Relaxed structures from a DFT study of the reaction Ga(CH3)2* → GaCH3* + CH3(g) (desorption of a radical) at a surface As atom on otherwise clean AlAs(110)

They can include metastable forms and reference structures, such as a clean host or a free molecule. Learned potentials proposed many of the starting structures, and made any amorphous part.

A slab (Al30As30C3GaH21), relaxed in r2SCAN+rVV10 with the first 24 atoms held:
85
Lattice="12.0183 0 0 0 11.331 0 0 0 27.5" pbc="T T F"
H 0 0.912 6
H 4.006 0.912 6
H 8.012 0.912 6
H 2.003 3.366 6.041
H 6.009 3.366 6.041
H 10.015 3.366 6.041
H 0 6.578 6
H 4.006 6.578 6
H 8.012 6.578 6
H 2.003 9.031 6.041
H 6.009 9.031 6.041
H 10.015 9.031 6.041
Al 0 0 7.29
Al 4.006 0 7.29
Al 8.012 0 7.29
As 2.003 4.249 7.29
As 6.009 4.249 7.29
As 10.015 4.249 7.29
Al 0 5.665 7.29
Al 4.006 5.665 7.29
Al 8.012 5.665 7.29
As 2.003 9.915 7.29
As 6.009 9.915 7.29
As 10.015 9.915 7.29
As 0 1.345 9.317
As 4.008 1.345 9.318
As 8.012 1.347 9.316
Al 2.005 2.756 9.254
Al 6.009 2.765 9.269
Al 10.015 2.761 9.268
As 0.001 7.018 9.315
As 4.008 7.003 9.329
As 8.011 7.012 9.317
Al 2.013 8.424 9.269
Al 6.005 8.424 9.266
Al 10.012 8.425 9.264
As 2.008 4.189 11.256
As 6.01 4.164 11.294
As 10.012 4.167 11.297
Al 4.023 5.608 11.337
Al 8.006 5.596 11.299
Al 12.011 5.597 11.29
As 2.006 9.809 11.309
As 6.013 9.812 11.3
As 10.011 9.812 11.297
Al -0.001 11.231 11.278
Al 4.012 11.238 11.283
Al 8.01 11.247 11.285
Al 2.017 2.749 13.239
As 4.028 1.362 13.276
As 8 1.367 13.274
As 12.013 1.358 13.266
As 0.011 7.033 13.305
As 8.002 7.023 13.313
Al 6.011 2.827 13.384
Al 10.005 2.777 13.355
As 4.011 6.969 13.365
Al 2.053 8.438 13.397
Al 5.976 8.437 13.381
Al 10.006 8.443 13.378
Al 11.894 5.182 14.838
Al 8.012 10.86 14.832
Al 12.008 10.859 14.842
Al 7.969 5.163 14.862
Al 4.02 10.865 14.856
As 2.03 4.158 15.27
Al 4.153 5.571 15.418
As 6.022 3.978 15.519
As 9.966 3.974 15.52
As 2.001 9.716 15.513
As 6.018 9.692 15.509
As 10.011 9.684 15.504
H 11.458 1.503 16.564
H 4.435 1.638 16.622
Ga 1.923 2.235 16.739
C 3.964 6.567 17.091
H 3.054 7.173 17.113
H 4.81 7.242 17.248
C 0.202 1.527 17.347
C 3.647 1.564 17.376
H 3.557 0.541 17.747
H 0.319 0.541 17.8
H 3.93 5.874 17.938
H 11.818 2.209 18.102
H 3.985 2.196 18.205

A slab (Al30As30C2GaH18, net moment 1 μB), relaxed in r2SCAN+rVV10 with the first 24 atoms held:
81
Lattice="12.0183 0 0 0 11.331 0 0 0 27.5" pbc="T T F"
H 0 0.912 6
H 4.006 0.912 6
H 8.012 0.912 6
H 2.003 3.366 6.041
H 6.009 3.366 6.041
H 10.015 3.366 6.041
H 0 6.578 6
H 4.006 6.578 6
H 8.012 6.578 6
H 2.003 9.031 6.041
H 6.009 9.031 6.041
H 10.015 9.031 6.041
Al 0 0 7.29
Al 4.006 0 7.29
Al 8.012 0 7.29
As 2.003 4.249 7.29
As 6.009 4.249 7.29
As 10.015 4.249 7.29
Al 0 5.665 7.29
Al 4.006 5.665 7.29
Al 8.012 5.665 7.29
As 2.003 9.915 7.29
As 6.009 9.915 7.29
As 10.015 9.915 7.29
As 0.002 1.338 9.33
As 4.015 1.348 9.314
As 8.007 1.346 9.321
Al 2.007 2.752 9.252
Al 6.012 2.769 9.272
Al 10.016 2.755 9.264
As 0 7.038 9.286
As 4.009 6.995 9.34
As 8.003 7.002 9.324
Al 2.02 8.425 9.263
Al 6.005 8.422 9.269
Al 9.996 8.423 9.26
Al 0.008 5.6 11.23
As 6.015 4.147 11.313
As 2.006 4.175 11.26
As 10.023 4.192 11.27
Al 4.029 5.582 11.342
Al 8.002 5.595 11.325
As 2.023 9.822 11.293
As 6.007 9.795 11.318
As 9.99 9.824 11.287
Al 4.02 11.244 11.278
Al 12.013 11.218 11.293
Al 7.995 11.251 11.299
As 0.01 7.161 13.146
Al 1.984 2.725 13.242
As 4.003 1.352 13.276
As 7.992 1.356 13.307
As 11.956 1.366 13.301
Al 9.937 2.845 13.33
Al 5.997 2.806 13.411
As 4.012 6.912 13.395
As 8.006 6.982 13.356
Al 5.978 8.407 13.408
Al 2.099 8.45 13.367
Al 9.958 8.466 13.364
Al 7.898 4.899 14.638
Al 0.019 5.359 14.651
Al 4.006 10.834 14.823
Al 7.997 10.808 14.812
Al 12.005 10.782 14.787
As 1.983 4.129 15.279
As 10.179 4.112 15.489
Al 4.212 5.554 15.491
As 2 9.676 15.498
As 5.995 9.678 15.525
As 10.006 9.657 15.512
As 5.98 3.868 15.603
Ga 0.167 2.876 16.321
C 3.945 6.566 17.137
H 3.02 7.146 17.123
H 4.77 7.267 17.295
H 1.011 0.766 17.504
H 11.24 0.812 17.497
C 0.132 1.403 17.603
H 3.914 5.886 17.994
H 0.136 1.855 18.598

A slab (Al30As30C2GaH18, net moment 1 μB), relaxed in r2SCAN+rVV10 with the first 24 atoms held:
81
Lattice="12.0183 0 0 0 11.331 0 0 0 27.5" pbc="T T F"
H 0 0.912 6
H 4.006 0.912 6
H 8.012 0.912 6
H 2.003 3.366 6.041
H 6.009 3.366 6.041
H 10.015 3.366 6.041
H 0 6.578 6
H 4.006 6.578 6
H 8.012 6.578 6
H 2.003 9.031 6.041
H 6.009 9.031 6.041
H 10.015 9.031 6.041
Al 0 0 7.29
Al 4.006 0 7.29
Al 8.012 0 7.29
As 2.003 4.249 7.29
As 6.009 4.249 7.29
As 10.015 4.249 7.29
Al 0 5.665 7.29
Al 4.006 5.665 7.29
Al 8.012 5.665 7.29
As 2.003 9.915 7.29
As 6.009 9.915 7.29
As 10.015 9.915 7.29
As 0 1.343 9.307
As 4.016 1.344 9.324
As 8.003 1.343 9.323
Al 2.009 2.756 9.257
Al 6.009 2.775 9.278
Al 10.011 2.754 9.256
As 0.002 7.035 9.298
As 4.014 6.998 9.335
As 8.001 7.01 9.323
Al 2.026 8.422 9.266
Al 6.001 8.428 9.272
Al 9.999 8.421 9.263
Al 12.016 11.172 11.226
As 2.01 4.202 11.252
As 6.008 4.181 11.31
As 10.013 4.203 11.255
Al 0.005 5.625 11.269
Al 8.003 5.614 11.322
As 2.029 9.802 11.303
As 6.008 9.773 11.338
As 9.987 9.797 11.3
Al 4.024 11.238 11.295
Al 7.993 11.235 11.293
Al 4.015 5.621 11.359
As 12.017 1.341 13.134
Al 10.031 2.741 13.23
Al 1.983 2.751 13.229
As 4.012 1.373 13.28
As 7.997 1.372 13.272
As 0.017 7.124 13.252
Al 6 2.813 13.378
As 3.974 6.929 13.433
As 8.041 6.985 13.394
Al 5.972 8.385 13.44
Al 2.064 8.501 13.436
Al 10.009 8.511 13.436
Al 12.011 5.26 14.721
Al 7.935 5.093 14.935
Al 4.01 10.873 14.862
Al 8.019 10.873 14.852
Al 0.009 11.168 15.041
As 1.901 3.973 15.362
As 10.108 3.976 15.392
Al 4.088 5.486 15.489
As 6.017 9.708 15.518
As 1.977 9.797 15.538
As 10.052 9.794 15.537
As 5.989 3.899 15.567
Ga 0.139 2.461 16.438
C 3.862 6.506 17.136
H 2.943 7.097 17.127
H 4.695 7.202 17.273
H 3.833 5.84 18.002
C 11.989 2.415 18.402
H 11.091 1.869 18.686
H 0.849 1.925 18.821
H 11.93 3.442 18.765
